Relaxed structures from a DFT study of F on C's site next to N on C's site in SiC (P63mc)

They can include metastable forms and reference structures, such as a clean host or a free molecule. Learned potentials proposed many of the starting structures, and made any amorphous part.

A periodic cell (C198FNSi200, charge +2), relaxed in HSE06:
400
Lattice="15.3642 0 0 -7.6821 13.3058 0 0 0 20.1129" pbc="T T T"
Si 7.679 2.664 -0.002
Si -3.075 5.327 -0.001
Si 6.143 5.325 -0.001
Si -1.537 7.984 -0.001
C 3.078 0.011 1.864
C 6.14 0.002 1.885
C 9.211 0.004 1.884
C 12.281 0.007 1.878
C 15.346 0.018 1.86
C 1.535 2.665 1.884
C 4.607 2.664 1.888
C 7.678 2.665 1.886
C 10.749 2.667 1.884
C 13.819 2.671 1.88
C -3.078 5.331 1.888
C -0.001 5.325 1.886
C 3.073 5.324 1.887
C 6.144 5.327 1.89
C 9.215 5.328 1.888
C -4.614 7.99 1.892
C -1.539 7.985 1.889
C 1.535 7.985 1.886
C 4.608 7.985 1.886
C 7.678 7.977 1.868
C -3.08 10.647 1.89
C -0.007 10.647 1.886
C 3.062 10.649 1.88
C 6.124 10.653 1.863
C 9.205 10.655 1.887
Si -6.155 12.465 2.445
Si -0.009 1.791 2.499
Si 3.072 1.779 2.511
Si 6.143 1.777 2.513
Si 9.213 1.778 2.511
Si 12.284 1.782 2.507
Si -1.54 4.444 2.51
Si 1.536 4.439 2.512
Si 4.609 4.438 2.515
Si 7.679 4.438 2.514
Si 10.752 4.44 2.512
Si -3.075 7.102 2.517
Si 0 7.097 2.512
Si 3.072 7.097 2.513
Si 6.145 7.099 2.516
Si 9.214 7.099 2.511
Si 7.642 9.746 2.451
Si -4.611 9.76 2.494
Si -1.539 9.758 2.514
Si 1.529 9.758 2.509
Si 4.592 9.759 2.499
Si -3.076 12.424 2.507
Si -0.005 12.421 2.511
Si 3.063 12.423 2.507
Si 6.132 12.429 2.49
C 7.63 9.753 4.34
C -6.167 12.476 4.328
C -0.012 1.795 4.394
C 3.07 1.763 4.414
C 6.143 1.772 4.407
C 9.214 1.777 4.405
C 12.284 1.783 4.402
C -1.54 4.448 4.404
C 1.54 4.434 4.407
C 4.614 4.436 4.412
C 7.683 4.439 4.408
C 10.753 4.443 4.407
C -3.081 7.113 4.417
C 0.002 7.096 4.407
C 3.078 7.097 4.408
C 6.16 7.11 4.423
C 9.218 7.107 4.412
C -4.647 9.78 4.44
C -1.55 9.756 4.41
C 1.526 9.756 4.403
C 4.589 9.76 4.395
C -3.081 12.416 4.406
C -0.008 12.418 4.406
C 3.062 12.422 4.402
C 6.13 12.43 4.391
Si 9.143 10.697 4.682
Si 6.142 0 5.025
Si 9.209 0.004 5.024
Si 12.272 0.012 5.018
Si 15.333 0.034 4.991
Si 1.536 2.661 5.024
Si 4.608 2.657 5.027
Si 7.679 2.663 5.025
Si 10.747 2.668 5.024
Si 13.816 2.677 5.019
Si -3.076 5.329 5.027
Si 0.004 5.322 5.025
Si 3.077 5.322 5.028
Si 6.151 5.327 5.029
Si 9.218 5.324 5.026
Si -1.53 7.982 5.029
Si 1.54 7.983 5.025
Si 4.611 7.987 5.026
Si 7.701 8.003 5.033
Si 10.745 7.983 5.043
Si -0.006 10.645 5.025
Si 3.054 10.649 5.019
Si -3.073 10.653 5.034
Si 6.103 10.658 4.991
Si -4.616 13.29 5.022
F 8.659 11.01 6.388
C 9.207 0.001 6.913
C 12.271 0.011 6.909
C 15.321 0.05 6.897
C 1.541 2.64 6.913
C 4.601 2.637 6.916
C -1.546 2.68 6.908
C 7.678 2.662 6.913
C 10.748 2.669 6.913
C -3.064 5.32 6.916
C 0.014 5.312 6.913
C 3.084 5.317 6.915
C 6.164 5.341 6.918
C 9.225 5.332 6.916
C -4.564 7.959 6.943
C -1.505 7.965 6.917
C 1.554 7.978 6.914
C 4.632 7.991 6.916
C 7.765 8.083 6.95
C -3.031 10.607 6.921
C 0.006 10.636 6.913
C 3.054 10.643 6.908
C 6.086 10.656 6.895
C -4.66 13.19 6.923
C -1.545 13.292 6.914
Si 4.592 0.846 7.546
Si 1.53 0.868 7.548
Si 7.673 0.887 7.543
Si 10.736 0.897 7.541
Si 13.788 0.928 7.54
Si 0.006 3.541 7.542
Si 3.075 3.54 7.542
Si 6.148 3.546 7.543
Si 9.212 3.551 7.543
Si 12.285 3.553 7.543
Si -1.519 6.194 7.545
Si 1.548 6.204 7.543
Si 4.618 6.212 7.542
Si 7.711 6.242 7.543
Si 10.77 6.188 7.547
Si -3.021 8.84 7.549
Si 0.021 8.863 7.545
Si 3.082 8.87 7.542
Si 6.16 8.888 7.546
Si 1.528 11.534 7.543
Si 4.555 11.546 7.54
Si 7.456 11.662 7.54
Si 9.378 8.918 7.64
Si -4.535 11.398 7.648
Si -1.514 11.524 7.551
C 1.543 0.875 9.435
C 4.607 0.873 9.435
C 7.68 0.885 9.434
C 10.753 0.887 9.433
C 13.829 0.88 9.43
C 0.004 3.541 9.433
C 3.076 3.543 9.433
C 9.218 3.549 9.435
C 12.291 3.547 9.434
C 6.15 3.55 9.433
C -1.53 6.203 9.437
C 1.544 6.206 9.434
C 4.618 6.211 9.433
C 7.705 6.227 9.434
C 10.753 6.214 9.44
C -3.078 8.865 9.444
C 0.006 8.867 9.437
C 3.087 8.871 9.433
C 6.179 8.874 9.435
C -1.527 11.524 9.441
C 1.541 11.531 9.434
C 4.613 11.532 9.43
C 7.71 11.499 9.38
N 9.249 8.84 9.508
C -4.584 11.505 9.5
Si 0.009 0.008 10.055
Si 3.08 0.002 10.079
Si 9.217 -0.001 10.059
Si 12.286 0.002 10.06
Si -1.533 2.662 10.06
Si 1.542 2.66 10.058
Si 4.611 2.658 10.056
Si 7.683 2.658 10.059
Si 10.755 2.66 10.059
Si -3.061 5.316 10.065
Si 0.01 5.317 10.059
Si 3.078 5.319 10.057
Si 6.149 5.323 10.057
Si 9.225 5.312 10.068
Si -4.564 7.951 10.098
Si -1.52 7.971 10.067
Si 1.546 7.978 10.059
Si 4.616 7.978 10.06
Si 7.673 7.963 10.083
Si -6.125 10.645 10.072
Si -3.037 10.631 10.096
Si 0.012 10.639 10.064
Si 3.073 10.643 10.06
Si 6.137 10.638 10.058
Si -1.532 13.301 10.062
C 9.219 -0.001 11.942
C 12.292 -0.001 11.94
C -1.534 2.658 11.941
C 1.54 2.656 11.94
C 4.613 2.657 11.939
C 7.684 2.659 11.942
C 10.756 2.66 11.942
C -3.069 5.32 11.945
C 0.006 5.318 11.942
C 3.079 5.32 11.94
C 6.153 5.322 11.939
C 9.222 5.32 11.946
C -4.608 7.983 11.95
C -1.53 7.979 11.947
C 1.543 7.981 11.942
C 4.618 7.984 11.94
C 7.697 7.987 11.941
C 0.006 10.641 11.946
C 3.077 10.644 11.941
C 6.153 10.647 11.934
C 9.216 10.629 11.931
C -1.534 13.302 11.944
C 7.684 13.295 11.932
C -3.061 10.637 11.963
C -4.607 13.302 11.952
Si 0.003 1.773 12.569
Si 3.077 1.775 12.577
Si 6.149 1.772 12.574
Si 9.22 1.772 12.574
Si 12.292 1.774 12.573
Si -1.53 4.432 12.575
Si 1.542 4.433 12.572
Si 4.613 4.432 12.571
Si 7.684 4.43 12.576
Si 10.76 4.43 12.577
Si -3.059 7.089 12.582
Si 0.009 7.091 12.576
Si 3.077 7.093 12.573
Si 6.146 7.091 12.574
Si 9.223 7.085 12.585
Si -4.599 9.757 12.584
Si -1.522 9.751 12.587
Si 1.541 9.754 12.576
Si 4.609 9.757 12.571
Si 7.678 9.758 12.581
Si -6.143 12.419 12.573
Si -3.065 12.418 12.583
Si 0.004 12.416 12.576
Si 3.072 12.418 12.573
Si 6.143 12.421 12.572
C 0.002 1.771 14.458
C 3.075 1.774 14.464
C 6.147 1.773 14.463
C 9.219 1.774 14.463
C 12.292 1.774 14.461
C -1.534 4.435 14.462
C 1.539 4.434 14.461
C 4.612 4.435 14.46
C 7.684 4.434 14.463
C 10.757 4.435 14.464
C -3.071 7.097 14.466
C 0.003 7.095 14.464
C 3.076 7.096 14.461
C 6.15 7.097 14.46
C 9.221 7.096 14.466
C -4.61 9.757 14.465
C -1.532 9.755 14.471
C 1.539 9.756 14.464
C 4.612 9.758 14.459
C 7.683 9.757 14.462
C -6.146 12.414 14.458
C -3.071 12.417 14.467
C 0.001 12.417 14.464
C 3.073 12.418 14.461
C 6.146 12.418 14.458
Si -0.001 0 15.082
Si 3.075 0 15.084
Si 6.149 0 15.087
Si 9.219 0 15.086
Si 12.29 0.001 15.082
Si -1.536 2.661 15.083
Si 1.538 2.661 15.083
Si 4.612 2.662 15.085
Si 7.683 2.66 15.087
Si 10.755 2.66 15.086
Si -3.071 5.32 15.088
Si 0.003 5.321 15.086
Si 3.075 5.321 15.084
Si 6.147 5.32 15.084
Si 9.22 5.319 15.088
Si -4.607 7.982 15.09
Si -1.532 7.981 15.091
Si 1.539 7.982 15.086
Si 4.61 7.983 15.083
Si 7.683 7.982 15.088
Si -6.146 10.644 15.088
Si -3.069 10.644 15.089
Si 0.004 10.644 15.089
Si 3.073 10.645 15.084
Si 6.144 10.646 15.084
C -0.002 0.002 16.965
C 3.072 0.001 16.968
C 6.146 0 16.97
C 9.217 0.001 16.97
C 12.289 0.002 16.965
C -1.537 2.664 16.966
C 1.536 2.663 16.967
C 4.609 2.663 16.969
C 7.681 2.662 16.971
C 10.754 2.663 16.97
C -3.073 5.324 16.971
C 0 5.323 16.97
C 3.073 5.323 16.969
C 6.145 5.323 16.968
C 9.219 5.323 16.971
C -4.609 7.985 16.972
C -1.536 7.983 16.974
C 1.537 7.984 16.971
C 4.609 7.984 16.967
C 7.682 7.984 16.97
C -6.147 10.645 16.969
C -3.073 10.644 16.972
C -0.001 10.645 16.973
C 3.071 10.645 16.968
C 6.144 10.646 16.967
Si 1.535 0.89 17.592
Si 4.611 0.89 17.594
Si 7.681 0.889 17.599
Si 10.752 0.889 17.596
Si 13.823 0.891 17.591
Si -0.001 3.55 17.597
Si 3.072 3.55 17.597
Si 6.145 3.55 17.599
Si 9.217 3.549 17.599
Si 12.29 3.55 17.597
Si -1.536 6.209 17.601
Si 1.537 6.21 17.599
Si 4.609 6.21 17.597
Si 7.681 6.208 17.596
Si 10.755 6.21 17.6
Si -3.072 8.871 17.6
Si 0.001 8.871 17.601
Si 3.072 8.871 17.597
Si 6.143 8.871 17.594
Si 9.218 8.871 17.596
Si -4.61 11.533 17.595
Si -1.537 11.533 17.599
Si 1.535 11.533 17.598
Si 4.604 11.535 17.592
Si 7.679 11.534 17.592
C 1.533 0.891 19.483
C 4.61 0.892 19.484
C 7.679 0.89 19.491
C 10.749 0.892 19.488
C 13.819 0.894 19.48
C -0.002 3.551 19.489
C 3.071 3.551 19.49
C 6.143 3.552 19.492
C 9.215 3.552 19.491
C 12.287 3.554 19.49
C -1.538 6.211 19.493
C 1.536 6.211 19.491
C 4.608 6.211 19.49
C 7.679 6.208 19.486
C 10.752 6.214 19.493
C -3.075 8.872 19.493
C -0.002 8.872 19.493
C 3.071 8.872 19.49
C 6.142 8.873 19.485
C 9.216 8.873 19.49
C -4.612 11.534 19.489
C -1.541 11.533 19.493
C 1.531 11.535 19.49
C 4.6 11.538 19.482
C 7.676 11.536 19.485
Si 3.075 0.009 20.093
Si 6.143 0.003 20.109
Si 9.214 0.003 20.109
Si 12.283 0.006 20.102
Si 15.353 0.011 20.089
Si 1.535 2.665 20.106
Si 4.607 2.665 20.11
Si 10.751 2.665 20.109
Si 13.822 2.667 20.105
Si -0.001 5.324 20.11
Si 3.072 5.324 20.111
Si 9.215 5.325 20.11
Si -4.611 7.987 20.108
Si 1.535 7.984 20.11
Si 4.607 7.984 20.108
Si 7.677 7.979 20.096
Si -3.076 10.646 20.107
Si -0.004 10.646 20.11
Si 3.066 10.648 20.105
Si 9.214 10.649 20.096
Si 6.133 10.65 20.091

A periodic cell (C198FNSi200), relaxed in HSE06:
400
Lattice="15.3642 0 0 -7.6821 13.3058 0 0 0 20.1129" pbc="T T T"
Si 3.071 0.007 -0.001
Si 6.144 0.004 0
Si 1.537 2.667 -0.001
Si 0.005 5.326 -0.001
Si -1.521 7.987 0
Si 1.559 7.983 0.011
Si 0.001 10.647 0.002
Si 3.089 10.626 0.012
Si 1.542 13.296 0.002
Si 4.609 13.3 -0.002
C 7.792 7.997 1.749
C 6.145 5.321 1.839
Si 6.166 7.152 1.777
C 3.061 0.012 1.886
C 6.13 0.02 1.886
C 9.202 0.014 1.889
C 1.537 2.684 1.885
C 4.602 2.697 1.887
C 7.675 2.68 1.885
C 10.754 2.66 1.885
C 13.825 2.661 1.884
C -3.073 5.323 1.884
C -0.003 5.334 1.885
C 9.221 5.319 1.877
C 3.097 5.418 1.88
C -4.6 7.985 1.878
C -1.552 7.991 1.887
C 1.465 8.015 1.89
C 6.072 10.571 1.875
C 9.199 10.643 1.877
C -3.091 10.654 1.883
C -0.034 10.667 1.887
C 3.02 10.672 1.894
C 4.597 13.3 1.885
C 7.664 13.292 1.883
Si -0.005 1.776 2.512
Si 3.069 1.792 2.513
Si 6.135 1.796 2.514
Si 9.209 1.786 2.515
Si 12.289 1.77 2.514
Si -1.536 4.436 2.513
Si 10.756 4.433 2.511
Si 1.549 4.48 2.512
Si 4.605 4.488 2.513
Si 7.678 4.459 2.516
Si -3.077 7.099 2.512
Si -0.025 7.106 2.519
Si 9.229 7.092 2.49
Si 3.039 7.263 2.533
Si 7.66 9.728 2.487
Si -4.624 9.758 2.508
Si -1.558 9.766 2.515
Si 1.488 9.783 2.519
Si -6.158 12.416 2.509
Si -3.086 12.429 2.513
Si -0.019 12.436 2.517
Si 3.053 12.432 2.523
Si 6.116 12.383 2.506
Si 4.466 9.715 2.583
F 5.596 8.135 2.942
C -0.003 1.773 4.404
C 3.071 1.783 4.405
C 6.138 1.784 4.407
C 9.207 1.785 4.408
C 12.287 1.772 4.406
C -1.538 4.437 4.405
C 1.54 4.447 4.404
C 10.75 4.436 4.404
C 4.623 4.471 4.411
C 7.662 4.462 4.412
C -3.086 7.097 4.405
C 0 7.103 4.412
C 3.101 7.113 4.432
C 9.181 7.094 4.395
C 7.644 9.706 4.395
C -4.626 9.754 4.401
C -1.552 9.761 4.407
C 1.519 9.766 4.414
C -6.161 12.406 4.402
C -3.084 12.422 4.405
C -0.013 12.426 4.409
C 3.059 12.422 4.415
C 6.134 12.405 4.401
C 4.569 9.749 4.469
N 6.161 7.047 4.826
Si 3.061 0 5.023
Si 6.134 0.007 5.028
Si 9.206 0.007 5.032
Si 1.533 2.668 5.023
Si 4.608 2.678 5.029
Si 7.67 2.673 5.032
Si 10.75 2.662 5.028
Si 13.824 2.661 5.026
Si -0.001 5.328 5.028
Si 3.072 5.335 5.031
Si 9.213 5.323 5.027
Si 12.287 5.323 5.026
Si -1.545 7.987 5.029
Si 1.54 7.994 5.041
Si 10.734 7.983 5.024
Si -3.089 10.646 5.026
Si 6.126 10.634 5.03
Si 9.192 10.622 5.021
Si -0.017 10.651 5.032
Si 4.601 13.302 5.028
Si 7.671 13.3 5.021
Si 6.146 5.335 5.105
Si 7.65 7.946 5.086
Si 4.638 7.959 5.121
Si 3.047 10.65 5.061
C 3.064 0 6.909
C 6.137 0.002 6.914
C 9.211 0.001 6.917
C 1.532 2.664 6.91
C 4.604 2.661 6.917
C 7.677 2.66 6.919
C 10.751 2.66 6.913
C 13.824 2.661 6.912
C -0.002 5.324 6.914
C 3.072 5.324 6.921
C 9.214 5.322 6.916
C 12.288 5.322 6.912
C -1.542 7.985 6.915
C 1.531 7.988 6.925
C 10.749 7.983 6.913
C -3.083 10.645 6.912
C -0.011 10.648 6.918
C 3.056 10.649 6.939
C 6.139 10.639 6.92
C 9.208 10.64 6.91
C 4.604 13.303 6.915
C 7.674 13.303 6.909
C 6.142 5.289 6.975
C 4.595 7.986 6.98
C 7.696 7.988 6.96
Si 1.529 0.888 7.537
Si 4.6 0.886 7.54
Si 7.676 0.886 7.545
Si 10.75 0.886 7.543
Si 13.823 0.886 7.541
Si -0.004 3.549 7.541
Si 3.068 3.549 7.545
Si 9.215 3.546 7.544
Si 12.288 3.548 7.541
Si -1.54 6.21 7.542
Si 1.534 6.211 7.547
Si 10.752 6.209 7.543
Si -3.078 8.87 7.54
Si -0.008 8.873 7.547
Si -4.619 11.531 7.537
Si -1.547 11.533 7.543
Si 4.603 11.53 7.549
Si 7.675 11.53 7.542
Si 6.141 3.53 7.572
Si 4.607 6.199 7.576
Si 7.68 6.203 7.567
Si 3.06 8.876 7.572
Si 6.147 8.871 7.572
Si 9.223 8.873 7.562
Si 1.524 11.536 7.555
C 1.533 0.887 9.43
C 4.605 0.885 9.433
C 7.68 0.884 9.437
C 10.752 0.885 9.435
C 13.825 0.886 9.433
C -0.002 3.548 9.433
C 3.071 3.546 9.437
C 9.216 3.546 9.436
C 12.29 3.547 9.433
C -1.538 6.21 9.433
C 1.535 6.21 9.439
C 10.754 6.209 9.434
C -3.074 8.87 9.433
C -0.003 8.872 9.438
C 9.224 8.873 9.448
C -4.613 11.531 9.43
C -1.541 11.531 9.435
C 1.53 11.533 9.443
C 4.606 11.531 9.44
C 7.68 11.531 9.435
C 6.144 3.535 9.456
C 4.607 6.204 9.458
C 7.683 6.205 9.452
C 3.066 8.873 9.456
C 6.146 8.871 9.455
Si 3.069 -0.001 10.052
Si 6.142 -0.001 10.056
Si 9.216 -0.001 10.06
Si 12.289 0 10.056
Si 15.362 0 10.052
Si 1.534 2.66 10.054
Si 4.605 2.655 10.062
Si 7.683 2.655 10.063
Si 10.754 2.659 10.055
Si 13.826 2.66 10.054
Si -3.073 5.321 10.054
Si -0.002 5.322 10.056
Si 3.069 5.319 10.063
Si 6.146 5.315 10.066
Si 9.221 5.319 10.059
Si -4.606 7.983 10.058
Si -1.538 7.983 10.056
Si 1.531 7.984 10.064
Si 4.606 7.983 10.067
Si 7.686 7.983 10.064
Si -6.146 10.646 10.058
Si -3.076 10.644 10.053
Si -0.005 10.645 10.06
Si 3.068 10.647 10.064
Si 6.145 10.646 10.062
C 0.001 0.001 11.937
C 3.073 -0.001 11.938
C 12.29 0 11.942
C -1.536 2.66 11.94
C 1.536 2.659 11.939
C 4.608 2.657 11.945
C 7.686 2.656 11.946
C 10.757 2.659 11.941
C -3.07 5.32 11.939
C 0 5.322 11.941
C 3.071 5.319 11.946
C 6.148 5.317 11.947
C 9.224 5.318 11.942
C -4.604 7.982 11.942
C -1.534 7.983 11.942
C 1.535 7.983 11.947
C 4.61 7.982 11.948
C 7.687 7.982 11.945
C -6.144 10.646 11.941
C -3.072 10.644 11.94
C 0 10.644 11.946
C 3.072 10.645 11.947
C 6.146 10.646 11.944
C -1.536 13.304 11.942
C 1.538 13.304 11.946
Si 0 1.773 12.568
Si 3.071 1.772 12.569
Si 6.147 1.771 12.571
Si 9.223 1.771 12.573
Si 12.293 1.773 12.57
Si -1.535 4.434 12.569
Si 1.534 4.432 12.568
Si 4.609 4.431 12.569
Si 7.688 4.431 12.568
Si 10.76 4.432 12.569
Si -3.067 7.094 12.568
Si 0.002 7.095 12.574
Si 3.072 7.095 12.571
Si 6.149 7.094 12.568
Si 9.225 7.093 12.566
Si -4.607 9.757 12.567
Si -1.536 9.757 12.571
Si 1.537 9.757 12.575
Si 4.61 9.758 12.571
Si 7.685 9.758 12.566
Si -6.145 12.421 12.567
Si -3.073 12.418 12.569
Si 0.001 12.418 12.573
Si 3.074 12.417 12.576
Si 6.147 12.422 12.567
C 0.002 1.774 14.46
C 3.073 1.773 14.46
C 6.149 1.772 14.461
C 9.226 1.768 14.463
C 12.295 1.772 14.462
C -1.532 4.433 14.461
C 1.535 4.431 14.456
C 4.611 4.432 14.456
C 7.692 4.429 14.455
C 10.764 4.431 14.459
C -3.061 7.093 14.457
C 0.008 7.096 14.467
C 3.076 7.094 14.459
C 6.153 7.093 14.455
C 9.231 7.092 14.452
C -4.604 9.757 14.457
C -1.533 9.757 14.463
C 1.54 9.756 14.468
C 4.613 9.757 14.459
C 7.687 9.759 14.453
C -6.143 12.423 14.456
C -3.071 12.419 14.461
C 0.003 12.417 14.465
C 3.077 12.413 14.469
C 6.149 12.424 14.454
Si 0.003 0.001 15.081
Si 3.075 0.001 15.082
Si 6.148 -0.001 15.084
Si 12.295 -0.001 15.083
Si -1.533 2.66 15.083
Si 1.538 2.66 15.082
Si 4.61 2.659 15.078
Si 7.69 2.655 15.077
Si 10.761 2.658 15.083
Si -3.066 5.32 15.081
Si 0.004 5.321 15.083
Si 3.07 5.317 15.07
Si 6.154 5.315 15.065
Si 9.228 5.318 15.073
Si -4.596 7.98 15.07
Si -1.528 7.982 15.084
Si 1.547 7.983 15.091
Si 4.615 7.981 15.071
Si 7.695 7.981 15.063
Si -6.141 10.649 15.071
Si -3.069 10.645 15.081
Si 0.004 10.643 15.086
Si 3.078 10.637 15.091
Si 6.15 10.651 15.067
Si 1.541 13.301 15.087
C 3.068 5.316 16.946
C 6.159 5.309 16.943
C 7.707 7.982 16.94
C 6.151 10.656 16.942
C 0.004 0.001 16.968
C 3.076 0.003 16.968
C 6.149 0 16.97
C -1.532 2.66 16.969
C 1.539 2.661 16.969
C 4.61 2.659 16.963
C 7.693 2.652 16.961
C 10.761 2.657 16.969
C -3.064 5.321 16.967
C 0.005 5.322 16.97
C 9.231 5.317 16.958
C -4.587 7.98 16.95
C -1.523 7.984 16.969
C 1.556 7.985 16.983
C 4.627 7.976 16.951
C -3.067 10.646 16.968
C 0.006 10.644 16.972
C 3.082 10.63 16.983
C -6.139 10.654 16.952
C 1.543 13.298 16.973
C 4.613 13.304 16.969
Si 4.613 6.189 17.547
Si 6.169 8.882 17.543
Si 1.538 0.888 17.599
Si 4.611 0.888 17.598
Si 7.689 0.881 17.598
Si 10.759 0.883 17.599
Si 13.831 0.886 17.598
Si 0.003 3.548 17.599
Si 3.075 3.55 17.594
Si 6.154 3.533 17.574
Si 9.225 3.544 17.592
Si 12.296 3.547 17.597
Si -1.529 6.21 17.598
Si 1.543 6.208 17.597
Si 7.693 6.205 17.564
Si 10.764 6.209 17.589
Si -3.058 8.872 17.593
Si 0.014 8.871 17.603
Si 3.107 8.853 17.625
Si 9.249 8.88 17.556
Si -4.604 11.536 17.594
Si -1.532 11.532 17.599
Si 1.545 11.523 17.604
Si 4.615 11.529 17.595
Si 7.685 11.532 17.59
C 4.618 6.146 19.405
C 6.215 8.896 19.397
C 9.286 8.895 19.429
C 1.534 0.891 19.492
C 4.608 0.892 19.491
C 7.69 0.878 19.491
C 10.757 0.883 19.491
C 13.827 0.886 19.49
C 6.159 3.512 19.463
C 9.224 3.545 19.485
C 12.294 3.548 19.489
C 0.001 3.551 19.491
C 3.072 3.553 19.491
C -1.531 6.212 19.49
C 1.542 6.212 19.49
C 7.692 6.207 19.454
C 10.762 6.211 19.483
C -3.05 8.875 19.485
C 0.022 8.874 19.493
C -4.605 11.541 19.487
C -1.534 11.536 19.491
C 1.548 11.515 19.496
C 4.612 11.527 19.488
C 7.682 11.531 19.487
C 3.155 8.825 19.551
Si 6.149 5.273 20.03
Si 7.768 8.019 19.993
Si -1.535 2.661 20.111
Si 4.607 2.665 20.11
Si 7.693 2.651 20.109
Si 10.759 2.658 20.11
Si -3.068 5.323 20.11
Si 3.082 5.335 20.1
Si 9.225 5.32 20.1
Si 4.781 7.883 20.078
Si -4.583 7.987 20.1
Si -3.071 10.65 20.109
Si 6.142 10.63 20.096
Si -6.139 10.652 20.099
Si 7.68 13.304 20.109
